Relaxed surfaces of CaSbCs (P4/nmm)

Miller indices refer to the conventional cell with roughly a = 5.3 Å, c = 8.7 Å. A slab's termination, or an adsorbate's site, needn't be the most stable one. Unless it was free, the lattice is the bulk crystal's, which may come from another functional.

A (001) slab (4 Ca, 4 Cs and 4 Sb atoms), relaxed in r2SCAN+rVV10:
12
Lattice="5.311 0 0 0 5.311 0 0 0 31.2875" pbc="T T F"
Cs 3.983 3.983 7.961
Sb 1.328 1.328 9.499
Ca 3.983 1.328 11.206
Ca 1.328 3.983 11.206
Sb 3.983 3.983 12.897
Cs 1.328 1.328 14.476
Cs 3.983 3.983 16.811
Sb 1.328 1.328 18.391
Ca 3.983 1.328 20.081
Ca 1.328 3.983 20.081
Sb 3.983 3.983 21.788
Cs 1.328 1.328 23.327

A (001) slab (6 Ca, 6 Cs and 6 Sb atoms), relaxed in r2SCAN+rVV10 with the first 6 atoms held:
18
Lattice="5.311 0 0 0 5.311 0 0 0 39.8877" pbc="T T F"
Cs 3.983 3.983 16.79
Sb 1.328 1.328 18.293
Ca 3.983 1.328 19.944
Ca 1.328 3.983 19.944
Sb 3.983 3.983 21.595
Cs 1.328 1.328 23.097
Cs 3.983 3.983 7.905
Sb 1.328 1.328 9.444
Ca 3.983 1.328 11.151
Ca 1.328 3.983 11.151
Sb 3.983 3.983 12.843
Cs 1.328 1.328 14.407
Cs 3.983 3.983 25.481
Sb 1.328 1.328 27.045
Ca 3.983 1.328 28.737
Ca 1.328 3.983 28.737
Sb 3.983 3.983 30.444
Cs 1.328 1.328 31.982
